Relaxed structures from a DFT study of Ga on Se's site in free-standing monolayer 2H-WSe2

They can include metastable forms and reference structures, such as a clean host or a free molecule. Learned potentials proposed many of the starting structures, and made any amorphous part.

A slab (GaSe71W36, charge +1), relaxed in HSE06:
108
Lattice="19.7233 0 0 -9.8616 17.0809 0 0 0 19" pbc="T T F"
Se 0 1.898 7.198
Se 3.279 1.921 7.353
Se 6.571 1.907 7.417
Se 9.861 1.904 7.43
Se 13.152 1.907 7.417
Se 16.444 1.921 7.353
Se -1.66 4.726 7.353
Se 1.66 4.725 7.353
Se 4.937 4.748 7.414
Se 8.22 4.747 7.434
Se 11.503 4.747 7.434
Se 14.786 4.748 7.414
Se -3.294 7.584 7.417
Se 0 7.592 7.397
Se 3.294 7.584 7.417
Se 6.578 7.591 7.434
Se 9.862 7.591 7.44
Se 13.145 7.591 7.434
Se -4.936 10.435 7.43
Se -1.647 10.436 7.418
Se 1.647 10.437 7.418
Se 4.936 10.435 7.43
Se 8.22 10.435 7.434
Se 11.503 10.435 7.434
Se -6.584 13.283 7.417
Se -3.29 13.283 7.418
Se 0 13.285 7.42
Se 3.29 13.283 7.418
Se 6.584 13.283 7.417
Se 9.861 13.278 7.414
Se -8.243 16.127 7.353
Se -4.93 16.131 7.397
Se -1.643 16.135 7.418
Se 1.643 16.135 7.418
Se 4.93 16.131 7.397
Se 8.243 16.127 7.353
W 0 0.117 8.948
W -1.542 2.788 8.947
W 1.542 2.788 8.948
W 3.248 0.023 9.018
W 16.475 0.022 9.018
W 0 5.648 9.018
W 6.562 0.006 9.071
W 9.861 0.002 9.084
W 13.161 0.006 9.071
W 4.902 2.849 9.064
W 8.21 2.847 9.091
W 11.513 2.847 9.091
W 14.82 2.849 9.065
W 3.275 5.668 9.064
W 6.569 5.691 9.092
W 9.862 5.693 9.101
W 13.154 5.691 9.092
W 16.448 5.668 9.064
W -4.927 8.533 9.091
W -1.643 8.526 9.071
W 1.643 8.527 9.071
W 4.927 8.533 9.091
W 8.217 8.541 9.101
W 11.506 8.541 9.101
W -6.579 11.394 9.091
W -3.289 11.386 9.084
W 0 11.382 9.079
W 3.289 11.386 9.084
W 6.579 11.393 9.091
W 9.862 11.393 9.092
W -4.942 14.242 9.071
W -1.648 14.236 9.079
W 1.648 14.236 9.079
W 4.942 14.241 9.071
W 8.234 14.257 9.065
W 11.489 14.257 9.064
Se 3.175 1.896 10.673
Se 6.543 1.897 10.736
Se 9.861 1.896 10.749
Se 13.18 1.897 10.737
Se 16.547 1.896 10.673
Se -1.587 4.649 10.673
Se 1.587 4.648 10.673
Se 4.91 4.732 10.739
Se 14.813 4.733 10.739
Se 0 7.543 10.71
Se -3.271 7.565 10.736
Se 3.271 7.564 10.736
Se -4.929 10.439 10.749
Se -1.642 10.426 10.738
Se 1.641 10.426 10.738
Se 4.929 10.439 10.749
Se -6.59 13.313 10.736
Se -3.297 13.293 10.738
Se 0 13.285 10.739
Se 3.297 13.293 10.738
Se 6.589 13.312 10.737
Se 9.862 13.309 10.739
Se -1.656 16.136 10.738
Se 1.655 16.136 10.738
Se -8.273 16.229 10.673
Se -4.973 16.156 10.709
Se 4.972 16.156 10.71
Se 8.272 16.229 10.673
Se 8.211 4.74 10.758
Se 11.512 4.74 10.758
Se 6.567 7.588 10.758
Se 9.862 7.591 10.764
Se 13.156 7.588 10.758
Se 8.217 10.446 10.758
Se 11.506 10.446 10.758
Ga -0.026 1.897 11.802

A slab (GaSe71W36, net moment 1 μB), relaxed in HSE06:
108
Lattice="19.7233 0 0 -9.8616 17.0809 0 0 0 19" pbc="T T F"
Se 3.318 1.898 7.84
Se 16.405 1.882 7.814
Se -1.642 4.761 7.832
Se 1.663 4.803 7.81
Se 3.297 7.613 7.844
Se 6.584 7.596 7.849
Se 1.637 10.445 7.85
Se 4.928 10.441 7.849
Se 3.275 13.282 7.847
Se 6.562 13.268 7.844
Se 8.176 16.089 7.803
Se 0.015 1.895 7.944
Se 6.587 1.897 7.855
Se 9.863 1.897 7.86
Se 13.14 1.896 7.852
Se 8.229 4.745 7.855
Se 11.512 4.744 7.858
Se 14.8 4.741 7.866
Se 4.945 4.752 7.854
Se -3.288 7.594 7.858
Se -0.002 7.599 7.86
Se 9.871 7.59 7.858
Se 13.155 7.589 7.862
Se -4.931 10.437 7.867
Se -1.65 10.442 7.86
Se 8.222 10.434 7.851
Se 11.511 10.435 7.86
Se -6.573 13.28 7.862
Se -3.295 13.288 7.865
Se -0.011 13.287 7.859
Se 9.863 13.277 7.86
Se -8.216 16.119 7.852
Se -4.945 16.138 7.877
Se -1.652 16.132 7.861
Se 1.632 16.13 7.853
Se 4.915 16.124 7.852
W 3.271 0.02 9.529
W 6.575 0.006 9.525
W 13.135 0 9.513
W 4.95 2.849 9.514
W 8.223 2.849 9.52
W 11.508 2.846 9.52
W 14.791 2.827 9.514
W 17.998 2.859 9.473
W 1.742 2.954 9.499
W -3.273 5.699 9.519
W 0.028 5.689 9.509
W 3.296 5.721 9.505
W 6.588 5.702 9.513
W 9.869 5.692 9.519
W 13.152 5.691 9.522
W -4.927 8.537 9.526
W -1.65 8.545 9.521
W 4.938 8.547 9.511
W 8.222 8.541 9.515
W 11.511 8.538 9.522
W 1.651 8.552 9.512
W -6.575 11.387 9.527
W -3.288 11.39 9.526
W -0.003 11.388 9.519
W 3.282 11.389 9.512
W 6.573 11.38 9.511
W 9.861 11.378 9.517
W -8.214 14.227 9.521
W -4.938 14.231 9.529
W -1.651 14.237 9.524
W 1.638 14.233 9.516
W 4.921 14.22 9.508
W 8.196 14.222 9.507
W 9.788 16.967 9.496
W -0.005 17.078 9.521
W 6.582 17.063 9.5
Ga 0.105 1.873 11.012
Se 3.307 1.923 11.191
Se 6.582 1.904 11.186
Se 9.864 1.897 11.181
Se 13.148 1.891 11.181
Se 16.441 1.869 11.175
Se -1.619 4.726 11.168
Se 8.224 4.748 11.18
Se 11.51 4.742 11.184
Se 14.802 4.735 11.173
Se 1.669 4.794 11.197
Se 4.943 4.759 11.167
Se -3.282 7.588 11.188
Se 0.005 7.593 11.168
Se 3.296 7.608 11.174
Se 6.579 7.596 11.176
Se 9.864 7.591 11.18
Se 13.152 7.587 11.186
Se -4.93 10.436 11.187
Se -1.643 10.44 11.185
Se 1.643 10.441 11.178
Se 4.929 10.44 11.173
Se 8.216 10.435 11.178
Se 11.503 10.435 11.184
Se -6.579 13.283 11.192
Se -3.291 13.288 11.189
Se -0.003 13.286 11.18
Se 3.281 13.283 11.176
Se 6.561 13.272 11.173
Se 9.852 13.277 11.171
Se -8.243 16.129 11.184
Se -4.941 16.14 11.181
Se -1.647 16.134 11.186
Se 1.639 16.129 11.18
Se 4.924 16.124 11.16
Se 8.175 16.101 11.196

A slab (GaSe71W36, net moment 1 μB), relaxed in HSE06:
108
Lattice="19.7233 0 0 -9.8616 17.0809 0 0 0 19" pbc="T T F"
Se -0.024 1.905 7.332
Se 16.418 1.906 7.446
Se -1.662 4.767 7.438
Se -8.222 16.117 7.449
Se 3.281 1.913 7.462
Se 6.572 1.904 7.518
Se 9.858 1.902 7.529
Se 13.142 1.902 7.513
Se 1.646 4.707 7.486
Se 4.927 4.745 7.526
Se 8.212 4.747 7.537
Se 11.495 4.749 7.53
Se 14.777 4.754 7.502
Se -3.295 7.6 7.509
Se 0.005 7.592 7.505
Se 3.289 7.577 7.53
Se 6.571 7.59 7.545
Se 9.854 7.594 7.542
Se 13.14 7.598 7.528
Se -4.934 10.44 7.524
Se -1.639 10.438 7.519
Se 1.652 10.435 7.529
Se 4.937 10.434 7.543
Se 8.216 10.439 7.543
Se 11.5 10.439 7.534
Se -6.576 13.28 7.513
Se -3.279 13.28 7.515
Se 0.01 13.283 7.524
Se 3.297 13.283 7.53
Se 6.587 13.289 7.529
Se 9.86 13.283 7.52
Se -4.913 16.123 7.49
Se -1.634 16.132 7.517
Se 1.649 16.132 7.522
Se 4.939 16.132 7.509
Se 8.249 16.144 7.481
W -1.604 2.846 9.041
W 3.273 0.003 9.119
W 16.468 0.031 9.133
W 0.079 0.113 9.066
W 1.552 2.726 9.077
W -0.015 5.658 9.13
W 16.439 5.684 9.15
W 6.572 -0.001 9.169
W 9.866 0 9.184
W 13.162 0.006 9.174
W 4.904 2.839 9.17
W 8.21 2.845 9.191
W 11.508 2.848 9.187
W 14.806 2.854 9.151
W 3.27 5.662 9.177
W 6.564 5.686 9.2
W 9.856 5.693 9.2
W 13.147 5.696 9.182
W -4.931 8.54 9.183
W -1.642 8.531 9.171
W 1.641 8.527 9.182
W 4.923 8.531 9.202
W 8.214 8.542 9.207
W 11.503 8.544 9.198
W -6.575 11.393 9.187
W -3.284 11.385 9.181
W 0.004 11.383 9.185
W 3.291 11.387 9.195
W 6.579 11.398 9.201
W 9.864 11.396 9.196
W -4.93 14.236 9.166
W -1.64 14.233 9.179
W 1.652 14.236 9.186
W 4.945 14.245 9.183
W -8.221 14.255 9.163
W 8.239 14.261 9.172
Se 3.199 1.866 10.793
Se 6.548 1.89 10.837
Se 9.862 1.896 10.848
Se 13.177 1.904 10.832
Se 16.521 1.921 10.778
Se 1.577 4.626 10.777
Se -1.62 4.679 10.784
Se 4.905 4.723 10.846
Se 14.807 4.739 10.824
Se -0.005 7.548 10.818
Se -3.279 7.57 10.829
Se 3.266 7.559 10.848
Se 13.154 7.59 10.85
Se -4.928 10.44 10.845
Se -1.641 10.426 10.84
Se 1.642 10.427 10.848
Se -6.579 13.308 10.833
Se -3.29 13.289 10.836
Se 0.003 13.285 10.844
Se 3.299 13.295 10.848
Se 6.596 13.319 10.847
Se 9.87 13.314 10.841
Se -4.953 16.143 10.81
Se -1.648 16.133 10.838
Se 1.658 16.138 10.842
Se -8.229 16.208 10.795
Se 4.973 16.161 10.82
Se 8.3 16.242 10.773
Se 8.21 4.737 10.859
Se 11.511 4.742 10.851
Se 6.566 7.584 10.864
Se 9.862 7.592 10.863
Se 4.931 10.439 10.86
Se 8.221 10.449 10.863
Se 11.509 10.448 10.856
Ga -0.073 1.916 11.668

A slab (GaSe71W36, charge -1, net moment 2 μB), relaxed in HSE06:
108
Lattice="19.7233 0 0 -9.8616 17.0809 0 0 0 19" pbc="T T F"
Se -0.001 1.898 7.455
Se 3.293 1.9 7.54
Se 16.429 1.9 7.539
Se -1.649 4.749 7.539
Se 1.649 4.749 7.54
Se -8.217 16.125 7.54
Se 8.217 16.124 7.54
Se 6.575 1.899 7.591
Se 9.861 1.899 7.604
Se 13.147 1.899 7.591
Se 4.933 4.746 7.588
Se 8.218 4.744 7.606
Se 11.504 4.744 7.605
Se 14.789 4.746 7.588
Se -3.289 7.592 7.591
Se 0 7.595 7.581
Se 3.289 7.592 7.592
Se 6.574 7.592 7.606
Se 9.861 7.591 7.611
Se 13.148 7.592 7.605
Se -4.932 10.438 7.603
Se -1.644 10.44 7.597
Se 1.644 10.44 7.597
Se 4.931 10.437 7.604
Se 8.217 10.437 7.606
Se 11.505 10.437 7.606
Se -6.575 13.283 7.591
Se -3.286 13.283 7.597
Se 0 13.285 7.6
Se 3.285 13.283 7.597
Se 6.574 13.283 7.592
Se 9.861 13.282 7.588
Se -4.928 16.13 7.581
Se -1.642 16.131 7.597
Se 1.641 16.131 7.597
Se 4.927 16.13 7.581
W 3.268 0.011 9.213
W 6.569 0 9.25
W 13.153 0 9.25
W 16.455 0.011 9.213
W 0 0.06 9.152
W -1.593 2.817 9.151
W 1.591 2.816 9.152
W 4.914 2.844 9.236
W 14.808 2.843 9.236
W -3.277 5.681 9.235
W 0 5.671 9.213
W 3.276 5.681 9.236
W -1.642 8.536 9.249
W 1.641 8.536 9.25
W -8.224 14.25 9.236
W -4.934 14.238 9.249
W 4.933 14.238 9.25
W 8.223 14.25 9.236
W 9.861 -0.001 9.261
W 8.213 2.844 9.262
W 11.51 2.844 9.262
W 6.569 5.691 9.261
W 9.861 5.692 9.269
W 13.153 5.691 9.261
W -4.927 8.537 9.262
W 4.926 8.537 9.263
W 8.216 8.541 9.269
W 11.506 8.541 9.269
W -6.575 11.393 9.262
W -3.287 11.388 9.261
W 0 11.386 9.259
W 3.286 11.388 9.261
W 6.574 11.393 9.263
W 9.861 11.393 9.261
W -1.645 14.234 9.259
W 1.644 14.234 9.259
Se 3.207 1.901 10.869
Se 6.548 1.897 10.91
Se 9.861 1.896 10.922
Se 13.174 1.897 10.91
Se 16.515 1.901 10.868
Se -1.607 4.674 10.868
Se 1.606 4.674 10.869
Se 4.909 4.732 10.905
Se 8.211 4.74 10.925
Se 11.512 4.74 10.925
Se 14.814 4.732 10.904
Se -3.274 7.57 10.91
Se 0 7.558 10.894
Se 3.273 7.57 10.911
Se 6.567 7.587 10.925
Se 9.861 7.591 10.929
Se 13.156 7.587 10.924
Se -4.93 10.439 10.922
Se -1.642 10.43 10.917
Se 1.642 10.43 10.917
Se 4.929 10.439 10.922
Se 8.218 10.446 10.925
Se 11.505 10.446 10.925
Se -6.587 13.308 10.91
Se -3.294 13.29 10.917
Se 0 13.285 10.92
Se 3.293 13.291 10.918
Se 6.586 13.308 10.911
Se 9.861 13.31 10.905
Se -4.959 16.148 10.894
Se -1.652 16.135 10.917
Se 1.651 16.135 10.917
Se 4.959 16.148 10.894
Se -8.261 16.199 10.869
Se 8.26 16.2 10.869
Ga -0.001 1.898 11.545

A slab (GaSe71W36, charge -2, net moment 1 μB), relaxed in HSE06:
108
Lattice="19.7233 0 0 -9.8616 17.0809 0 0 0 19" pbc="T T F"
Se 0.001 1.897 7.829
Se 3.312 1.882 7.801
Se 6.583 1.893 7.834
Se 9.862 1.895 7.844
Se 13.142 1.893 7.834
Se 16.412 1.882 7.802
Se 4.931 4.744 7.834
Se 8.219 4.742 7.844
Se 11.505 4.742 7.844
Se 14.793 4.744 7.834
Se -1.642 4.773 7.802
Se 1.643 4.773 7.802
Se -3.286 7.6 7.834
Se 0.001 7.602 7.831
Se 3.287 7.6 7.834
Se 6.574 7.592 7.844
Se 9.862 7.591 7.848
Se 13.151 7.592 7.844
Se -4.928 10.439 7.844
Se -1.642 10.444 7.84
Se 1.643 10.444 7.84
Se 4.929 10.439 7.844
Se 8.217 10.439 7.844
Se 11.508 10.439 7.844
Se -6.566 13.28 7.834
Se -3.281 13.283 7.84
Se 0.001 13.285 7.844
Se 3.282 13.283 7.84
Se 6.567 13.28 7.834
Se 9.862 13.285 7.834
Se -8.192 16.118 7.801
Se -4.921 16.126 7.831
Se -1.639 16.128 7.84
Se 1.64 16.128 7.84
Se 4.922 16.126 7.831
Se 8.193 16.118 7.801
W 1.672 2.862 9.444
W 18.053 2.863 9.444
W 9.862 17.048 9.444
W 4.933 2.836 9.483
W 8.218 2.842 9.502
W 11.507 2.842 9.503
W 14.792 2.836 9.483
W -3.278 5.7 9.483
W 0.001 5.698 9.478
W 3.279 5.7 9.483
W 6.573 5.692 9.499
W 9.862 5.691 9.505
W 13.151 5.692 9.499
W -4.926 8.541 9.503
W -1.643 8.547 9.496
W 1.644 8.547 9.496
W 4.928 8.541 9.502
W 8.217 8.541 9.505
W 11.508 8.541 9.505
W -6.571 11.389 9.502
W -3.283 11.389 9.504
W 0.001 11.389 9.504
W 3.284 11.389 9.504
W 6.572 11.389 9.502
W 9.862 11.389 9.499
W -8.207 14.238 9.483
W -4.924 14.231 9.496
W -1.641 14.233 9.504
W 1.643 14.233 9.504
W 4.925 14.231 9.496
W 8.209 14.238 9.483
W -6.57 17.078 9.478
W -3.281 17.077 9.496
W 0.001 17.076 9.504
W 3.282 17.077 9.497
W 6.571 17.078 9.478
Se 3.254 1.898 11.139
Se 16.471 1.898 11.139
Se -1.627 4.715 11.139
Se 1.628 4.715 11.139
Se 4.916 4.735 11.143
Se 14.808 4.735 11.143
Se 0.001 7.582 11.148
Se 9.862 13.302 11.143
Se -4.938 16.136 11.148
Se 4.939 16.136 11.148
Se -8.235 16.161 11.139
Se 8.236 16.161 11.139
Ga 0.001 1.897 11.199
Se 6.564 1.894 11.157
Se 9.862 1.895 11.163
Se 13.161 1.894 11.157
Se 8.214 4.742 11.162
Se 11.511 4.742 11.162
Se -3.278 7.583 11.157
Se 3.279 7.583 11.157
Se 6.57 7.588 11.162
Se 9.862 7.591 11.164
Se 13.154 7.588 11.162
Se -4.928 10.439 11.163
Se -1.642 10.436 11.164
Se 1.643 10.436 11.164
Se 4.93 10.439 11.163
Se 8.219 10.444 11.162
Se 11.506 10.444 11.162
Se -6.577 13.296 11.157
Se -3.287 13.287 11.164
Se 0.001 13.285 11.165
Se 3.288 13.287 11.164
Se 6.578 13.296 11.157
Se -1.645 16.131 11.164
Se 1.646 16.131 11.164

A slab (GaSe71W36, charge +1), relaxed in rev-vdW-DF2:
108
Lattice="19.8263 0 0 -9.9132 17.1701 0 0 0 19" pbc="T T F"
Se 0 1.908 7.198
Se 3.297 1.932 7.367
Se 6.608 1.917 7.431
Se 9.913 1.914 7.445
Se 13.219 1.917 7.431
Se 16.529 1.932 7.367
Se -1.669 4.752 7.366
Se 1.67 4.751 7.367
Se 4.964 4.774 7.427
Se 8.263 4.772 7.449
Se 11.563 4.772 7.448
Se 14.863 4.774 7.427
Se -3.311 7.626 7.43
Se 0 7.632 7.413
Se 3.312 7.626 7.431
Se 6.613 7.632 7.449
Se 13.214 7.632 7.448
Se -4.961 10.49 7.445
Se -1.655 10.492 7.434
Se 1.656 10.491 7.434
Se 4.962 10.49 7.445
Se 8.263 10.489 7.448
Se 11.564 10.49 7.448
Se 9.914 13.346 7.427
Se -6.616 13.351 7.431
Se -3.307 13.353 7.434
Se 0 13.355 7.437
Se 3.307 13.353 7.434
Se 6.617 13.351 7.43
Se -8.285 16.211 7.367
Se -4.956 16.216 7.413
Se -1.652 16.22 7.435
Se 1.652 16.22 7.434
Se 4.956 16.216 7.412
Se 8.285 16.21 7.366
Se 9.913 7.631 7.454
W 16.563 0.023 9.05
W 0 0.126 8.978
W -1.544 2.799 8.978
W 1.543 2.799 8.979
W 3.264 0.024 9.05
W 6.596 0.007 9.106
W 9.913 0.003 9.12
W 13.231 0.007 9.106
W 4.93 2.863 9.097
W 8.254 2.863 9.126
W 11.573 2.863 9.125
W 14.897 2.863 9.096
W -3.292 5.699 9.096
W 0 5.677 9.05
W 3.292 5.699 9.097
W 6.605 5.721 9.126
W 9.913 5.723 9.135
W 13.222 5.721 9.126
W -4.953 8.578 9.125
W -1.651 8.571 9.106
W 1.652 8.571 9.106
W 4.954 8.578 9.126
W 8.261 8.585 9.135
W 11.566 8.585 9.135
W -3.306 11.446 9.119
W 0 11.442 9.115
W 3.307 11.446 9.12
W -6.613 11.453 9.125
W 6.613 11.453 9.125
W 9.913 11.452 9.126
W -8.275 14.331 9.096
W -4.968 14.316 9.106
W -1.656 14.311 9.115
W 1.657 14.311 9.115
W 4.969 14.316 9.106
W 8.276 14.331 9.096
Se 3.192 1.909 10.724
Se 16.635 1.908 10.724
Se -1.597 4.672 10.724
Se 1.596 4.671 10.724
Se -8.318 16.313 10.724
Se 8.318 16.313 10.723
Se 6.577 1.908 10.791
Se 9.913 1.907 10.804
Se 13.25 1.908 10.79
Se 4.936 4.758 10.791
Se 8.254 4.765 10.812
Se 11.573 4.765 10.812
Se 14.891 4.758 10.79
Se -3.288 7.604 10.79
Se 0 7.58 10.764
Se 3.288 7.604 10.791
Se 6.602 7.627 10.812
Se 9.914 7.631 10.818
Se 13.225 7.628 10.812
Se -4.955 10.494 10.804
Se -1.65 10.48 10.793
Se 1.651 10.48 10.794
Se 4.956 10.493 10.804
Se 8.261 10.501 10.812
Se 11.566 10.501 10.812
Se -6.625 13.383 10.79
Se -3.315 13.363 10.793
Se 0 13.355 10.795
Se 3.315 13.363 10.793
Se 6.625 13.382 10.79
Se 9.914 13.379 10.791
Se -5.001 16.242 10.764
Se -1.664 16.222 10.794
Se 1.665 16.221 10.793
Se 5.001 16.242 10.763
Ga -0.022 1.895 11.802

A slab (GaSe71W36, net moment 3 μB), relaxed in rev-vdW-DF2:
108
Lattice="19.8263 0 0 -9.9132 17.1701 0 0 0 19" pbc="T T F"
Se 0 1.908 7.67
Se 3.313 1.911 7.691
Se 6.611 1.909 7.729
Se 9.913 1.909 7.738
Se 13.215 1.909 7.729
Se 16.513 1.912 7.691
Se -1.66 4.775 7.691
Se 1.659 4.776 7.691
Se 4.958 4.771 7.729
Se 8.262 4.77 7.737
Se 11.564 4.77 7.737
Se 14.868 4.771 7.73
Se -3.307 7.633 7.729
Se 0 7.629 7.729
Se 3.307 7.633 7.729
Se 6.61 7.632 7.737
Se 9.913 7.631 7.74
Se 13.217 7.632 7.737
Se -4.957 10.492 7.738
Se -1.653 10.494 7.733
Se 1.653 10.494 7.732
Se 4.957 10.492 7.737
Se 8.261 10.492 7.736
Se 11.566 10.492 7.737
Se -6.608 13.351 7.729
Se -3.304 13.354 7.733
Se 0 13.355 7.736
Se 3.304 13.354 7.732
Se 6.608 13.352 7.729
Se 9.914 13.353 7.729
Se -8.26 16.207 7.691
Se -4.958 16.217 7.73
Se -1.652 16.216 7.733
Se 1.651 16.216 7.733
Se 4.958 16.217 7.729
Se 8.259 16.207 7.691
W 0 0.016 9.347
W -1.637 2.853 9.348
W 1.638 2.854 9.347
W 3.281 0.014 9.389
W 6.607 0.003 9.41
W 9.913 -0.001 9.416
W 13.219 0.003 9.41
W 16.546 0.014 9.389
W 4.948 2.858 9.402
W 8.258 2.862 9.417
W 11.569 2.861 9.417
W 14.878 2.857 9.402
W -3.296 5.718 9.402
W -0.001 5.696 9.389
W 3.296 5.718 9.401
W 6.608 5.723 9.415
W 9.913 5.722 9.42
W 13.218 5.723 9.416
W -4.955 8.582 9.417
W -1.654 8.582 9.41
W 1.654 8.582 9.41
W 4.955 8.582 9.417
W 8.26 8.586 9.42
W 11.566 8.585 9.42
W -6.61 11.45 9.417
W -3.303 11.447 9.416
W 0 11.445 9.415
W 3.303 11.447 9.416
W 6.61 11.45 9.417
W 9.913 11.448 9.415
W -8.261 14.319 9.402
W -4.96 14.308 9.41
W -1.654 14.31 9.415
W 1.654 14.309 9.415
W 4.96 14.308 9.41
W 8.262 14.318 9.401
Se 3.262 1.909 11.072
Se 6.595 1.908 11.092
Se 9.913 1.907 11.097
Se 13.231 1.907 11.092
Se 16.564 1.909 11.072
Se -1.632 4.733 11.072
Se 1.632 4.733 11.071
Se 4.946 4.764 11.085
Se 8.257 4.768 11.099
Se 11.569 4.768 11.099
Se 14.88 4.764 11.086
Se -3.298 7.62 11.092
Se 0 7.608 11.077
Se 3.298 7.62 11.091
Se 6.606 7.629 11.099
Se 9.913 7.631 11.101
Se 13.22 7.629 11.099
Se -4.956 10.493 11.097
Se -1.651 10.488 11.095
Se 1.651 10.488 11.095
Se 4.956 10.493 11.096
Se 8.261 10.497 11.099
Se 11.565 10.497 11.099
Se -6.615 13.366 11.092
Se -3.308 13.358 11.096
Se 0 13.354 11.095
Se 3.308 13.358 11.095
Se 6.615 13.366 11.091
Se 9.913 13.366 11.086
Se -4.977 16.228 11.078
Se -1.657 16.218 11.096
Se 1.657 16.218 11.095
Se 4.976 16.227 11.077
Se -8.283 16.253 11.072
Se 8.282 16.251 11.071
Ga 0.002 1.907 11.33

A slab (GaSe71W36, charge -1), relaxed in rev-vdW-DF2:
108
Lattice="19.8263 0 0 -9.9132 17.1701 0 0 0 19" pbc="T T F"
Se 3.343 1.892 7.803
Se 6.622 1.904 7.824
Se 9.913 1.905 7.832
Se 13.202 1.904 7.823
Se 16.481 1.893 7.8
Se -1.659 4.811 7.8
Se 1.656 4.81 7.801
Se 4.957 4.769 7.834
Se 8.262 4.768 7.83
Se 11.563 4.769 7.829
Se 14.867 4.77 7.833
Se -3.309 7.646 7.821
Se -0.001 7.642 7.83
Se 3.308 7.645 7.822
Se 6.609 7.632 7.828
Se 9.913 7.631 7.832
Se 13.217 7.633 7.828
Se -4.955 10.494 7.831
Se -1.652 10.499 7.826
Se 1.651 10.499 7.825
Se 4.954 10.494 7.829
Se 8.26 10.492 7.828
Se 11.566 10.492 7.829
Se -6.599 13.344 7.824
Se 6.598 13.344 7.822
Se -3.3 13.353 7.827
Se -0.001 13.355 7.829
Se 3.299 13.353 7.826
Se 9.914 13.354 7.833
Se -8.228 16.191 7.803
Se -4.948 16.211 7.833
Se -1.649 16.213 7.828
Se 1.647 16.213 7.826
Se 4.947 16.211 7.831
Se 8.227 16.191 7.802
Se 0 1.907 7.953
W 6.621 -0.001 9.51
W 13.204 -0.001 9.508
W 4.973 2.845 9.504
W 14.851 2.845 9.501
W 1.768 2.929 9.491
W 8.263 2.86 9.512
W 11.563 2.86 9.511
W 18.056 2.929 9.488
W -3.3 5.747 9.501
W -0.001 5.732 9.504
W 3.298 5.746 9.502
W 6.613 5.726 9.509
W 9.913 5.721 9.511
W 13.212 5.726 9.508
W -4.957 8.588 9.51
W -1.658 8.597 9.507
W 1.657 8.597 9.507
W 4.956 8.588 9.51
W 8.259 8.586 9.51
W 11.567 8.586 9.51
W -6.607 11.445 9.511
W -3.3 11.449 9.51
W 0 11.448 9.509
W 3.3 11.449 9.509
W 6.606 11.445 9.51
W 9.913 11.442 9.508
W -8.238 14.302 9.503
W -4.95 14.298 9.51
W -1.651 14.307 9.511
W 1.65 14.307 9.51
W 4.949 14.298 9.508
W 8.239 14.302 9.502
W 9.913 17.035 9.491
W -6.603 17.167 9.507
W -0.001 17.165 9.511
W 6.601 17.167 9.504
Ga -0.002 1.908 10.952
Se 3.318 1.902 11.2
Se 6.615 1.904 11.195
Se 9.913 1.905 11.192
Se 13.21 1.904 11.194
Se 16.507 1.902 11.197
Se -1.655 4.785 11.196
Se 1.653 4.787 11.197
Se 4.954 4.769 11.176
Se 8.26 4.769 11.192
Se 11.565 4.769 11.191
Se 14.871 4.769 11.175
Se -3.305 7.639 11.192
Se 0 7.64 11.181
Se 3.304 7.64 11.192
Se 6.608 7.632 11.191
Se 9.913 7.631 11.189
Se 13.218 7.632 11.191
Se -4.954 10.494 11.19
Se -1.651 10.497 11.193
Se 1.651 10.497 11.192
Se 4.954 10.494 11.19
Se 8.26 10.493 11.19
Se 11.565 10.493 11.191
Se -6.603 13.35 11.194
Se 6.602 13.35 11.192
Se -3.301 13.353 11.194
Se 0 13.354 11.19
Se 3.3 13.353 11.192
Se 9.913 13.357 11.177
Se -8.249 16.208 11.199
Se -4.95 16.212 11.183
Se -1.65 16.213 11.194
Se 1.649 16.213 11.193
Se 4.949 16.212 11.181
Se 8.246 16.206 11.197
